Relaxed point defects in Bi2O3 (Pccn)

Each is one defect in a periodic cell, named by the atoms that it adds and removes. Nearby atoms may have rearranged, and its site needn't be the most stable one. Unless it was free, the lattice is the bulk crystal's, which may come from another functional.

One interstitial Cu atom (Bi32CuO48, charge +1), loosely relaxed in r2SCAN:
81
Lattice="0 0 -11.2038 10.2353 0 -5.6019 0 -12.689 0" pbc="T T T"
O 9.661 -0.75 -15.839
Bi 10.038 -4.791 -15.073
Bi 7.914 -1.68 -15.089
O 7.109 -12.05 -15.034
O 6.633 -9.626 -14.224
O 8.985 -3.219 -13.943
Bi 5.503 -8.236 -13.118
O 9.698 -5.6 -13.056
O 8.266 -0.831 -13.073
Bi 7.577 -11.276 -13.037
O 4.407 -5.58 -12.8
O 7.171 -7.187 -12.275
Bi 7.937 -4.762 -12.261
O 5.768 -12.022 -12.197
Bi 4.843 -1.599 -12.155
Bi 10.027 -1.638 -12.24
O 1.865 -7.01 -12.093
Bi 2.604 -4.671 -12.138
O 6.525 -9.599 -11.399
O 1.263 -9.505 -11.28
Cu 5.085 -6.353 -11.206
O 8.954 -3.193 -11.131
O 3.671 -3.09 -11.015
Bi 7.599 -8.018 -10.276
O 8.347 -5.683 -10.317
O 9.623 -0.752 -10.273
Bi 0.187 -11.061 -10.174
Bi 5.365 -11.098 -10.25
O 4.445 -0.677 -10.209
Bi 2.27 -7.934 -10.147
O 3.038 -5.503 -10.136
O 5.791 -7.115 -9.616
O 7.064 -11.985 -9.377
O 0.508 -7.097 -9.356
Bi 10.041 -4.779 -9.442
Bi 7.9 -1.627 -9.431
Bi 2.633 -1.418 -9.37
O 1.949 -11.862 -9.338
Bi 4.708 -4.453 -9.298
O 6.481 -9.492 -8.585
O 1.227 -9.475 -8.467
O 8.973 -3.188 -8.341
O 3.577 -3.069 -8.185
Bi 5.349 -7.962 -7.509
O 4.43 -5.599 -7.454
O 9.612 -5.614 -7.468
O 8.311 -0.72 -7.474
Bi 7.472 -11.11 -7.424
O 3.107 -0.643 -7.374
Bi 2.301 -11.011 -7.322
Bi 0.171 -7.904 -7.336
O 7.038 -7.023 -6.694
Bi 7.886 -4.697 -6.676
O 5.744 -11.974 -6.574
O 0.556 -11.946 -6.571
Bi 4.838 -1.587 -6.598
Bi 10.05 -1.569 -6.635
O 1.946 -7.09 -6.506
Bi 2.731 -4.802 -6.481
O 6.281 -9.446 -5.79
O 1.237 -9.539 -5.658
O 8.978 -3.157 -5.55
O 3.932 -3.251 -5.418
Bi 7.473 -7.891 -4.725
O 8.263 -5.604 -4.704
Bi 0.168 -11.131 -4.573
Bi 5.377 -11.11 -4.61
O 4.477 -0.726 -4.631
Bi 2.332 -7.999 -4.533
O 3.171 -5.671 -4.516
O 5.772 -7.093 -3.761
Bi 2.742 -1.583 -3.786
O 1.908 -11.973 -3.733
O 0.604 -7.082 -3.74
Bi 4.859 -4.734 -3.699
O 1.255 -9.502 -2.866
O 3.718 -3.21 -2.623
Bi 2.32 -11.069 -1.775
Bi 0.176 -7.919 -1.767
O 3.152 -0.709 -1.833
O 0.594 -11.943 -0.937

One interstitial Cu atom (Bi32CuO48, charge +3), loosely relaxed in r2SCAN:
81
Lattice="0 0 -11.2038 10.2353 0 -5.6019 0 -12.689 0" pbc="T T T"
O 9.688 -0.765 -15.831
Bi 10.036 -4.783 -15.077
Bi 7.931 -1.675 -15.081
O 7.136 -12.028 -15.04
O 6.708 -9.582 -14.234
O 9.011 -3.207 -13.938
Bi 5.351 -8.333 -13.275
O 9.601 -5.637 -13.105
O 8.29 -0.812 -13.069
Bi 7.597 -11.278 -13.036
O 4.483 -5.625 -12.787
Bi 7.968 -4.616 -12.266
O 5.767 -12.023 -12.202
Bi 10.091 -1.556 -12.246
O 6.591 -6.983 -12.069
Bi 2.706 -4.625 -12.147
Bi 4.884 -1.577 -12.128
O 1.896 -7.022 -12.046
O 6.456 -9.556 -11.455
O 1.214 -9.547 -11.271
Cu 5.123 -6.343 -11.203
O 9.02 -3.136 -11.134
O 3.775 -3.13 -10.951
O 8.347 -5.666 -10.361
Bi 5.35 -11.11 -10.277
Bi 7.536 -8.069 -10.263
O 3.654 -5.704 -10.34
O 9.683 -0.729 -10.26
Bi 0.142 -11.126 -10.161
O 4.465 -0.665 -10.201
Bi 2.271 -8.073 -10.138
O 5.765 -7.062 -9.62
Bi 10.051 -4.8 -9.453
Bi 7.951 -1.625 -9.46
O 7.079 -11.93 -9.403
Bi 2.631 -1.405 -9.373
O 1.941 -11.872 -9.338
O 0.644 -7.043 -9.299
Bi 4.88 -4.343 -9.134
O 6.588 -9.36 -8.599
O 1.223 -9.477 -8.468
O 8.981 -3.179 -8.348
O 3.513 -3.107 -8.176
O 9.625 -5.602 -7.471
O 8.316 -0.702 -7.489
Bi 7.515 -11.147 -7.446
Bi 5.351 -7.983 -7.434
O 4.427 -5.591 -7.433
O 3.089 -0.658 -7.367
Bi 2.301 -11.01 -7.325
Bi 0.202 -7.896 -7.33
O 7.016 -6.977 -6.683
Bi 7.905 -4.676 -6.683
O 5.755 -11.964 -6.59
O 0.542 -11.916 -6.575
Bi 4.835 -1.561 -6.577
Bi 10.054 -1.573 -6.646
O 1.958 -7.085 -6.482
Bi 2.72 -4.81 -6.454
O 6.248 -9.407 -5.8
O 1.252 -9.536 -5.66
O 8.983 -3.149 -5.539
O 3.984 -3.276 -5.404
Bi 7.515 -7.877 -4.751
O 8.284 -5.604 -4.72
Bi 0.18 -11.113 -4.554
Bi 5.392 -11.12 -4.628
O 4.474 -0.719 -4.616
Bi 2.335 -8.012 -4.518
O 3.224 -5.707 -4.519
O 5.812 -7.09 -3.772
Bi 4.89 -4.698 -3.776
Bi 2.72 -1.544 -3.757
O 1.916 -11.985 -3.712
O 0.618 -7.08 -3.728
O 1.258 -9.506 -2.853
O 3.657 -3.323 -2.604
O 3.158 -0.755 -1.8
Bi 2.286 -11.063 -1.742
Bi 0.19 -7.886 -1.746
O 0.551 -11.955 -0.942

One interstitial Cu atom (Bi32CuO48, charge -1), loosely relaxed in r2SCAN:
81
Lattice="0 0 -11.2038 10.2353 0 -5.6019 0 -12.689 0" pbc="T T T"
O 9.646 -0.662 -15.999
Bi 7.98 -1.627 -15.115
O 7.087 -12.079 -14.995
Bi 10.117 -4.755 -15.024
O 6.625 -9.491 -14.099
O 9.07 -3.149 -13.939
Bi 8.253 -10.99 -13.441
O 8.466 -0.667 -13.217
Bi 5.295 -8.071 -13.09
O 9.661 -5.642 -13.068
O 4.576 -5.627 -13.02
Bi 7.863 -4.876 -12.266
O 6.964 -7.156 -12.182
O 2.041 -7.032 -12.167
Bi 2.851 -4.678 -12.244
Bi 10.015 -1.675 -12.201
Bi 4.91 -1.405 -12.057
O 5.318 -11.878 -11.884
O 1.617 -9.547 -11.362
Cu 7.295 -11.234 -11.218
O 8.778 -3.159 -11.164
O 5.608 -9.254 -11.073
O 3.783 -3.08 -11.059
Bi 0.353 -11.034 -10.344
O 8.298 -5.724 -10.326
Bi 7.208 -8.098 -10.202
Bi 2.499 -7.887 -10.197
O 3.231 -5.577 -10.249
O 9.553 -0.768 -10.24
Bi 4.836 -11.105 -9.984
O 4.409 -0.778 -9.984
Bi 9.982 -4.819 -9.451
O 6.798 -11.867 -9.402
O 0.679 -7.088 -9.43
Bi 7.824 -1.677 -9.447
O 1.922 -12.024 -9.315
Bi 4.912 -4.713 -9.346
Bi 2.643 -1.683 -9.333
O 5.74 -6.941 -9.186
O 1.389 -9.519 -8.534
O 6.25 -9.462 -8.408
O 8.855 -3.241 -8.375
O 3.733 -3.218 -8.239
Bi 0.241 -7.975 -7.469
O 9.63 -5.636 -7.471
O 8.241 -0.732 -7.51
Bi 7.359 -11.039 -7.411
O 4.514 -5.56 -7.356
Bi 2.281 -11.132 -7.321
O 3.024 -0.797 -7.325
Bi 5.34 -7.836 -7.246
Bi 10.042 -1.527 -6.74
O 0.479 -11.96 -6.586
O 1.931 -7.078 -6.576
Bi 7.934 -4.745 -6.585
Bi 4.855 -1.559 -6.607
O 5.647 -11.92 -6.549
O 7.163 -7.078 -6.534
Bi 2.764 -4.731 -6.535
O 1.162 -9.526 -5.726
O 6.533 -9.574 -5.65
O 9.098 -3.177 -5.565
O 3.874 -3.174 -5.465
Bi 0.117 -11.135 -4.587
Bi 2.313 -8.002 -4.622
O 3.204 -5.646 -4.598
O 8.361 -5.585 -4.609
O 4.537 -0.733 -4.61
Bi 5.418 -11.081 -4.498
Bi 7.556 -7.957 -4.547
O 1.977 -11.994 -3.912
O 5.78 -7.08 -3.862
Bi 4.96 -4.783 -3.798
Bi 2.82 -1.655 -3.8
O 0.65 -7.05 -3.731
O 1.321 -9.484 -2.954
O 3.899 -3.201 -2.681
Bi 2.463 -11.123 -1.967
Bi 0.325 -7.949 -1.761
O 3.149 -0.749 -1.828
O 0.712 -11.956 -1.131

One interstitial Cu atom (Bi32CuO48, charge +2, atomic moments summing to 1 μB), loosely relaxed in r2SCAN:
81
Lattice="0 0 -11.2038 10.2353 0 -5.6019 0 -12.689 0" pbc="T T T"
O 9.682 -0.761 -15.833
Bi 10.04 -4.776 -15.072
Bi 7.927 -1.668 -15.075
O 7.138 -12.029 -15.019
O 6.71 -9.58 -14.209
O 9.006 -3.206 -13.936
Bi 5.381 -8.3 -13.227
O 9.609 -5.636 -13.1
O 8.292 -0.811 -13.063
Bi 7.591 -11.267 -13.015
O 4.432 -5.651 -12.897
Bi 7.958 -4.65 -12.257
O 5.763 -12.009 -12.199
Bi 2.713 -4.651 -12.165
Bi 4.88 -1.582 -12.151
Bi 10.082 -1.57 -12.238
O 1.876 -7.023 -12.057
O 6.69 -7.007 -12.075
O 6.46 -9.561 -11.419
O 1.222 -9.536 -11.275
Cu 5.12 -6.343 -11.203
O 9.013 -3.148 -11.132
O 3.774 -3.125 -10.987
O 8.364 -5.664 -10.35
Bi 5.355 -11.104 -10.255
O 3.549 -5.68 -10.332
O 9.669 -0.73 -10.259
Bi 0.152 -11.114 -10.17
Bi 7.525 -8.038 -10.241
O 4.471 -0.676 -10.207
Bi 2.28 -8.037 -10.149
O 5.809 -7.034 -9.509
O 7.078 -11.954 -9.398
Bi 10.059 -4.788 -9.446
Bi 7.937 -1.621 -9.45
Bi 2.642 -1.418 -9.393
O 1.942 -11.874 -9.345
O 0.631 -7.048 -9.306
Bi 4.853 -4.382 -9.18
O 6.529 -9.427 -8.587
O 1.23 -9.479 -8.471
O 8.985 -3.18 -8.344
O 3.521 -3.107 -8.199
Bi 5.356 -7.945 -7.464
O 9.627 -5.606 -7.47
O 8.314 -0.713 -7.481
Bi 7.499 -11.121 -7.439
O 4.433 -5.575 -7.42
O 3.095 -0.657 -7.388
Bi 2.308 -11.017 -7.332
Bi 0.197 -7.907 -7.335
O 7.046 -7.003 -6.67
Bi 7.901 -4.693 -6.677
O 5.758 -11.971 -6.579
O 0.552 -11.923 -6.574
Bi 4.826 -1.572 -6.582
Bi 10.05 -1.579 -6.646
O 1.945 -7.081 -6.488
Bi 2.713 -4.786 -6.469
O 6.321 -9.448 -5.788
O 1.257 -9.533 -5.663
O 8.979 -3.152 -5.54
O 3.914 -3.237 -5.415
Bi 7.524 -7.9 -4.733
O 8.295 -5.605 -4.715
Bi 0.185 -11.106 -4.557
Bi 5.407 -11.111 -4.621
O 4.475 -0.713 -4.624
Bi 2.337 -7.994 -4.526
O 3.191 -5.682 -4.532
O 5.804 -7.108 -3.783
Bi 2.735 -1.566 -3.763
O 1.92 -11.973 -3.721
O 0.613 -7.077 -3.732
Bi 4.881 -4.739 -3.74
O 1.252 -9.504 -2.859
O 3.708 -3.258 -2.615
Bi 2.299 -11.065 -1.753
Bi 0.18 -7.897 -1.756
O 3.156 -0.732 -1.804
O 0.565 -11.953 -0.945

One interstitial Cu atom (Bi64CuO96, atomic moments summing to 0.7 μB), relaxed in r2SCAN:
161
Lattice="-10.2353 0 -11.2038 -10.2353 0 11.2038 -10.2353 12.689 0" pbc="T T T"
Bi -15.575 7.954 -9.397
Bi -17.699 11.102 -9.423
O -14.743 5.637 -9.342
O -14.092 3.187 -8.492
O -16.635 9.538 -8.311
O -22.431 11.971 -7.454
Bi -13.02 1.61 -7.397
Bi -15.135 4.776 -7.367
O -16.015 7.084 -7.43
O -17.307 11.974 -7.448
Bi -17.802 7.932 -6.676
O -14.75 0.738 -6.565
O -9.636 0.739 -6.564
O -18.551 5.594 -6.637
Bi -20.7 11.097 -6.626
Bi -15.613 11.053 -6.581
O -13.404 5.652 -6.528
O -14.073 3.177 -5.688
O -8.964 3.182 -5.701
O -21.767 9.524 -5.518
O -16.775 9.526 -5.516
O -17.593 7.091 -4.683
O -21.096 11.974 -4.651
Bi -15.154 1.595 -4.588
Bi -10.042 1.616 -4.598
Bi -13.031 4.729 -4.574
Bi -18.171 4.787 -4.619
O -12.06 7.116 -4.612
O -16.012 11.958 -4.623
O -13.417 0.734 -3.76
O -8.304 0.762 -3.769
O -19.945 5.582 -3.781
O -9.608 5.633 -3.758
Bi -20.7 7.927 -3.822
Bi -10.259 7.926 -3.779
Bi -15.755 7.982 -3.82
Bi -22.825 11.092 -3.821
Bi -17.785 11.135 -3.82
O -14.743 5.644 -3.748
Cu -13.206 8.502 -3.737
O -19.206 3.173 -2.897
O -14.091 3.183 -2.896
O -8.963 3.194 -2.905
O -11.46 9.52 -2.786
O -21.762 9.519 -2.712
O -16.781 9.538 -2.682
O -12.174 11.976 -1.862
Bi -18.127 1.615 -1.79
Bi -13.018 1.609 -1.789
Bi -7.9 1.615 -1.786
Bi -20.287 4.728 -1.79
Bi -10.008 4.75 -1.769
Bi -15.151 4.772 -1.787
O -21.101 7.064 -1.845
O -16.023 7.086 -1.802
O -10.775 7.103 -1.817
O -27.538 11.972 -1.847
O -22.429 11.969 -1.848
O -17.346 11.993 -1.845
Bi -15.611 11.074 -1.059
O -19.856 0.721 -0.965
O -14.747 0.732 -0.959
O -9.642 0.747 -0.975
O -4.513 0.73 -0.97
O -23.659 5.623 -0.953
O -18.553 5.613 -0.966
O -13.395 5.615 -0.959
O -8.263 5.615 -0.965
Bi -22.829 7.949 -1.022
Bi -17.76 7.942 -0.978
Bi -12.57 7.907 -1.006
Bi -7.457 7.954 -1.008
Bi -25.805 11.097 -1.024
Bi -20.694 11.095 -1.028
Bi -10.452 11.092 -1.024
O -19.199 3.162 -0.102
O -14.085 3.173 -0.094
O -8.963 3.186 -0.105
O -3.858 3.177 -0.093
O -26.862 9.523 0.094
O -21.753 9.519 0.082
O -16.656 9.518 0.098
O -11.546 9.531 0.075
O -26.199 11.967 0.95
O -15.962 11.957 0.932
O -10.854 11.963 0.95
Bi -20.261 1.593 1.008
Bi -15.145 1.594 1.018
Bi -10.026 1.604 1.007
Bi -4.92 1.587 1.006
Bi -23.26 4.749 1.019
Bi -18.134 4.735 1.001
Bi -13.018 4.732 1.023
Bi -7.893 4.755 1.02
O -22.422 7.072 0.951
O -17.34 7.075 0.996
O -12.195 7.064 0.985
O -7.071 7.083 0.967
O -21.081 11.963 0.952
Bi -20.662 7.924 1.737
O -18.525 0.731 1.84
O -8.28 0.739 1.816
O -3.178 0.737 1.834
O -19.872 5.6 1.82
O -14.755 5.61 1.833
O -9.647 5.621 1.811
Bi -15.581 7.942 1.774
Bi -10.458 7.945 1.787
Bi -22.809 11.089 1.787
Bi -17.693 11.097 1.773
Bi -12.592 11.096 1.776
O -13.411 0.72 1.851
O -19.189 3.173 2.7
O -14.08 3.166 2.71
O -8.967 3.177 2.67
O -21.731 9.493 2.867
O -16.629 9.524 2.891
O -11.525 9.524 2.886
O -21.027 7.063 3.726
O -17.29 11.982 3.744
Bi -18.129 1.597 3.815
Bi -13.02 1.589 3.824
Bi -7.879 1.628 3.785
Bi -20.257 4.746 3.807
Bi -15.151 4.747 3.81
Bi -10.057 4.729 3.778
O -15.955 7.079 3.758
O -10.855 7.073 3.758
O -22.39 11.947 3.762
Bi -22.721 8.011 4.535
Bi -20.603 11.122 4.539
O -9.614 0.761 4.597
O -18.519 5.616 4.635
O -13.416 5.617 4.633
Bi -12.595 7.949 4.576
Bi -17.696 7.952 4.567
Bi -15.567 11.097 4.578
O -14.743 0.704 4.661
O -14.099 3.176 5.505
O -8.971 3.185 5.473
O -21.579 9.49 5.65
O -16.643 9.527 5.685
O -20.942 11.971 6.52
Bi -15.157 1.604 6.614
Bi -10.004 1.605 6.595
Bi -18.117 4.745 6.605
Bi -13.025 4.757 6.611
O -17.315 7.083 6.554
O -12.215 7.08 6.551
O -15.958 11.965 6.556
Bi -22.772 11.206 7.338
O -13.406 0.764 7.444
O -8.257 0.755 7.425
O -14.761 5.626 7.44
Bi -15.578 7.954 7.378
Bi -17.704 11.11 7.382
O -14.092 3.187 8.312
O -16.644 9.524 8.491
Bi -13.024 1.633 9.432
Bi -15.159 4.762 9.418
O -15.962 7.086 9.358

One interstitial Na atom (Bi32NaO48, charge +1), loosely relaxed in r2SCAN:
81
Lattice="0 0 -11.2038 10.2353 0 -5.6019 0 -12.689 0" pbc="T T T"
O 9.64 -0.68 -15.833
Bi 10.059 -4.769 -15.008
Bi 7.96 -1.595 -14.958
O 5.891 -9.486 -14.176
O 9.034 -3.169 -13.875
Bi 7.271 -10.793 -13.333
O 4.503 -5.513 -13.073
O 8.477 -0.648 -13.069
Bi 5.212 -7.728 -12.953
O 9.665 -5.623 -13.031
O 7.08 -7.062 -12.216
Bi 2.761 -4.701 -12.207
Bi 7.936 -4.744 -12.208
Bi 4.933 -1.595 -12.246
Bi 10.121 -1.632 -12.164
O 5.978 -12.005 -12.123
O 1.998 -7.053 -12.131
O 6.514 -9.555 -11.353
O 1.348 -9.499 -11.265
Na 8.113 -12.198 -11.168
O 3.876 -3.157 -11.134
O 9.003 -3.195 -11.074
O 3.195 -5.596 -10.26
O 8.35 -5.647 -10.253
O 4.469 -0.664 -10.326
Bi 0.221 -11.05 -10.188
Bi 5.347 -11.058 -10.24
Bi 7.504 -7.938 -10.238
O 9.576 -0.772 -10.196
Bi 2.387 -7.915 -10.149
Bi 2.763 -1.579 -9.477
O 1.919 -11.971 -9.357
O 5.752 -7.068 -9.439
Bi 10.121 -4.858 -9.415
Bi 4.931 -4.726 -9.438
O 6.973 -12.029 -9.307
O 0.64 -7.075 -9.327
Bi 7.961 -1.818 -9.298
O 6.439 -9.509 -8.554
O 1.259 -9.541 -8.465
O 3.842 -3.152 -8.359
O 9.126 -3.249 -8.249
Bi 5.319 -7.955 -7.473
O 4.515 -5.603 -7.481
O 3.135 -0.747 -7.493
Bi 2.353 -11.126 -7.393
Bi 7.41 -11.12 -7.389
Bi 0.251 -7.936 -7.355
O 9.669 -5.69 -7.44
O 8.325 -0.779 -7.406
O 5.606 -11.948 -6.706
Bi 2.766 -4.732 -6.684
Bi 4.882 -1.612 -6.686
O 2.007 -7.06 -6.572
O 7 -7.034 -6.559
Bi 7.962 -4.752 -6.606
Bi 10.08 -1.574 -6.556
O 0.674 -11.969 -6.409
O 6.28 -9.489 -5.76
O 1.404 -9.478 -5.652
O 3.804 -3.157 -5.552
O 8.994 -3.166 -5.463
Bi 5.103 -11.107 -4.761
O 8.334 -5.657 -4.654
O 3.143 -5.555 -4.669
O 4.468 -0.723 -4.723
Bi 2.479 -7.858 -4.594
Bi 7.33 -7.91 -4.625
Bi 0.427 -10.948 -4.451
O 6.859 -11.924 -3.905
Bi 4.879 -4.645 -3.88
Bi 2.752 -1.551 -3.831
O 2.118 -11.908 -3.7
O 0.692 -7.111 -3.745
O 5.652 -6.97 -3.746
O 1.464 -9.507 -2.844
O 3.817 -3.121 -2.737
O 3.218 -0.701 -1.86
Bi 0.296 -7.974 -1.76
Bi 2.468 -11.098 -1.675
O 0.671 -11.935 -0.951

One interstitial Al atom (AlBi32O48, charge +3), loosely relaxed in r2SCAN:
81
Lattice="0 0 -11.2038 10.2353 0 -5.6019 0 -12.689 0" pbc="T T T"
O 9.637 -0.696 -15.97
Bi 10.192 -4.722 -15.22
Bi 7.885 -1.569 -15.171
O 6.992 -11.983 -15.009
O 6.376 -9.495 -14.12
O 9.013 -3.186 -14.104
O 9.743 -5.557 -13.196
O 8.252 -0.728 -13.192
O 4.65 -5.536 -13.115
Bi 7.376 -11.129 -13.025
Bi 5.326 -7.899 -13.017
Bi 7.802 -4.792 -13
Bi 2.792 -4.661 -12.728
O 7.065 -6.993 -12.157
O 5.676 -12.026 -12.109
Bi 4.812 -1.675 -12.088
Bi 9.796 -1.634 -12.13
O 2.174 -7.05 -11.969
O 8.198 -3.313 -11.436
O 6.239 -9.444 -11.316
O 1.453 -9.596 -11.246
O 3.467 -3.329 -11.211
Bi 0.16 -11.13 -10.244
Bi 5.22 -11 -10.219
Bi 7.396 -7.919 -10.186
O 4.319 -0.818 -10.177
O 9.324 -0.746 -10.239
Bi 2.434 -8.163 -10.034
O 8.472 -5.703 -10.046
Al 7.715 -4.118 -9.924
O 6.075 -3.808 -9.551
Bi 4.349 -4.89 -9.463
O 6.995 -11.795 -9.368
Bi 2.5 -1.59 -9.415
O 1.817 -11.995 -9.307
O 0.809 -7.022 -9.349
O 5.755 -6.929 -9.305
Bi 7.5 -1.24 -9.301
O 8.708 -3.378 -8.662
O 1.302 -9.49 -8.481
O 6.231 -9.455 -8.52
O 3.425 -3.28 -8.332
Bi 0.176 -7.879 -7.432
Bi 5.288 -7.805 -7.359
O 2.938 -0.805 -7.421
O 8.172 -0.68 -7.373
Bi 2.232 -11.182 -7.322
Bi 7.318 -10.889 -7.324
O 4.393 -5.573 -7.327
O 9.818 -5.593 -7.263
Bi 4.746 -1.656 -6.737
Bi 9.997 -1.516 -6.746
O 5.62 -11.927 -6.628
O 7.116 -7.099 -6.561
Bi 7.929 -4.796 -6.628
O 0.476 -12.063 -6.498
O 1.863 -7.09 -6.463
Bi 2.618 -4.768 -6.509
O 1.16 -9.574 -5.664
O 6.314 -9.524 -5.7
O 9.037 -3.159 -5.653
O 3.795 -3.194 -5.524
O 4.457 -0.746 -4.752
Bi 5.228 -11.159 -4.626
Bi 2.356 -8.1 -4.591
Bi 7.463 -8.028 -4.599
O 8.378 -5.595 -4.61
Bi 0.144 -11.14 -4.534
O 3.117 -5.631 -4.508
Bi 4.968 -4.792 -3.999
Bi 2.746 -1.611 -3.883
O 1.918 -12.012 -3.78
O 5.79 -7.037 -3.808
O 0.718 -7.14 -3.605
Bi 0.094 -5.045 -3.648
O 1.399 -9.514 -2.835
O 3.869 -3.216 -2.811
O 3.154 -0.804 -1.881
Bi 2.434 -11.196 -1.821
Bi 0.436 -8.006 -1.574
O 0.633 -11.954 -0.999

One interstitial Al atom (AlBi32O48, charge +1), loosely relaxed in r2SCAN:
81
Lattice="0 0 -11.2038 10.2353 0 -5.6019 0 -12.689 0" pbc="T T T"
O 9.709 -0.678 -15.984
Bi 8.021 -1.671 -15.167
Bi 10.167 -4.745 -15.038
O 6.519 -9.543 -14.177
O 9.111 -3.15 -13.957
Bi 8.17 -11.092 -13.517
O 8.407 -0.694 -13.232
Bi 5.401 -8.019 -13.054
O 9.733 -5.604 -13.057
O 4.615 -5.552 -12.994
Bi 2.796 -4.785 -12.268
Bi 7.922 -4.788 -12.319
O 7.106 -7.064 -12.24
O 2.03 -7.041 -12.169
Bi 10.032 -1.604 -12.21
Bi 4.756 -1.589 -12.133
O 4.917 -11.766 -11.551
Al 6.51 -11.026 -11.319
O 1.61 -9.549 -11.348
O 6.146 -9.318 -11.207
O 8.845 -3.106 -11.166
O 3.539 -2.992 -11.087
Bi 0.414 -11.068 -10.314
O 3.225 -5.582 -10.295
O 8.29 -5.595 -10.323
Bi 2.5 -7.916 -10.199
Bi 7.449 -7.886 -10.199
O 9.585 -0.73 -10.233
O 6.833 -11.755 -9.667
O 4.47 -0.988 -9.694
Bi 10.019 -4.768 -9.458
Bi 7.872 -1.681 -9.455
Bi 4.583 -11.598 -9.411
O 0.705 -7.1 -9.418
O 2.072 -12.003 -9.337
O 5.793 -6.911 -9.282
Bi 4.885 -4.733 -9.326
Bi 2.527 -1.749 -9.228
O 1.396 -9.518 -8.488
O 6.56 -9.303 -8.48
O 8.909 -3.218 -8.367
O 3.617 -3.305 -8.206
Bi 7.481 -10.982 -7.514
O 9.649 -5.623 -7.483
O 8.28 -0.716 -7.525
Bi 0.24 -7.927 -7.45
O 4.484 -5.633 -7.393
Bi 5.421 -7.86 -7.345
O 2.969 -0.837 -7.255
Bi 2.183 -11.048 -7.169
O 5.644 -11.838 -6.872
Bi 10.089 -1.512 -6.757
Bi 4.833 -1.624 -6.654
O 0.355 -11.892 -6.571
Bi 7.968 -4.717 -6.583
O 1.963 -7.102 -6.532
O 7.152 -7.027 -6.5
Bi 2.754 -4.782 -6.486
O 6.747 -9.644 -5.733
O 1.168 -9.537 -5.675
O 9.166 -3.175 -5.572
O 3.928 -3.213 -5.446
Bi 5.443 -11.044 -4.677
O 4.547 -0.666 -4.725
Bi 2.324 -7.992 -4.566
Bi 7.594 -7.923 -4.553
O 8.404 -5.58 -4.614
Bi 0.127 -11.113 -4.487
O 3.225 -5.632 -4.513
O 7.039 -12.123 -3.888
O 1.967 -11.946 -3.922
Bi 2.867 -1.607 -3.864
O 5.805 -7.078 -3.83
Bi 5.015 -4.77 -3.785
O 0.626 -7.05 -3.738
O 1.248 -9.495 -2.937
O 4.076 -3.032 -2.664
Bi 2.5 -11.056 -1.937
O 3.16 -0.658 -1.903
Bi 0.273 -7.913 -1.761
O 0.765 -11.934 -1.104

One interstitial Al atom (AlBi32O48, charge +2, atomic moments summing to 0.7 μB), loosely relaxed in r2SCAN:
81
Lattice="0 0 -11.2038 10.2353 0 -5.6019 0 -12.689 0" pbc="T T T"
O 9.752 -0.788 -15.894
Bi 7.936 -1.585 -15.162
Bi 10.079 -4.74 -15.113
O 6.411 -9.491 -14.132
O 8.978 -3.185 -13.995
Bi 7.839 -10.99 -13.306
O 8.278 -0.722 -13.19
O 4.527 -5.609 -13.07
O 9.706 -5.557 -13.1
Bi 5.4 -7.868 -13.021
Bi 7.964 -4.605 -12.387
Bi 2.695 -4.932 -12.263
Bi 4.732 -1.84 -12.31
Bi 9.997 -1.509 -12.272
O 2.032 -7.165 -12.22
O 7.197 -7.086 -12.217
O 1.301 -9.546 -11.315
O 7.968 -9.853 -11.218
O 8.908 -3.062 -11.193
O 3.592 -3.174 -11.144
O 5.065 -10.444 -10.786
O 3.207 -5.706 -10.314
O 8.373 -5.433 -10.335
O 9.548 -0.696 -10.268
Bi 0.264 -11.166 -10.219
Al 6.708 -10.425 -10.192
Bi 2.402 -8.037 -10.189
Bi 7.889 -7.591 -10.243
O 4.314 -0.84 -10.244
O 5.954 -7.033 -9.482
Bi 4.935 -4.862 -9.462
Bi 7.884 -1.676 -9.456
O 0.656 -7.084 -9.437
Bi 10.14 -4.7 -9.438
O 2.008 -11.982 -9.305
O 6.821 -11.981 -9.289
Bi 2.623 -1.842 -9.342
Bi 4.439 -11.714 -9.172
O 6.874 -9.463 -8.652
O 1.324 -9.488 -8.471
O 9.02 -3.16 -8.374
O 3.836 -3.299 -8.326
Bi 5.493 -8.013 -7.595
Bi 0.142 -7.897 -7.48
O 4.499 -5.77 -7.541
O 9.689 -5.584 -7.493
O 3.241 -0.812 -7.497
O 8.304 -0.763 -7.462
Bi 7.538 -11.242 -7.262
Bi 2.093 -10.963 -7.133
O 5.638 -11.957 -6.697
Bi 2.763 -4.883 -6.666
Bi 7.935 -4.745 -6.657
Bi 10.099 -1.604 -6.698
O 0.301 -11.87 -6.559
O 1.906 -7.124 -6.567
O 7.083 -7.058 -6.609
Bi 4.902 -1.751 -6.6
O 6.391 -9.526 -5.803
O 1.096 -9.525 -5.664
O 9.038 -3.184 -5.581
O 3.792 -3.258 -5.528
Bi 5.374 -11.122 -4.662
O 3.166 -5.676 -4.653
O 8.341 -5.63 -4.706
O 4.524 -0.765 -4.688
Bi 2.276 -7.967 -4.593
Bi 7.459 -7.966 -4.643
Bi 0.025 -11.074 -4.474
O 7.247 -11.927 -4.208
Bi 4.886 -4.745 -3.866
Bi 2.729 -1.497 -3.876
O 1.927 -11.927 -3.846
O 0.558 -7.052 -3.772
O 5.757 -7.033 -3.771
O 1.193 -9.501 -2.91
O 3.836 -3.126 -2.726
Bi 2.36 -11.038 -1.852
O 3.215 -0.66 -1.922
Bi 0.21 -7.946 -1.748
O 0.642 -11.972 -1.034
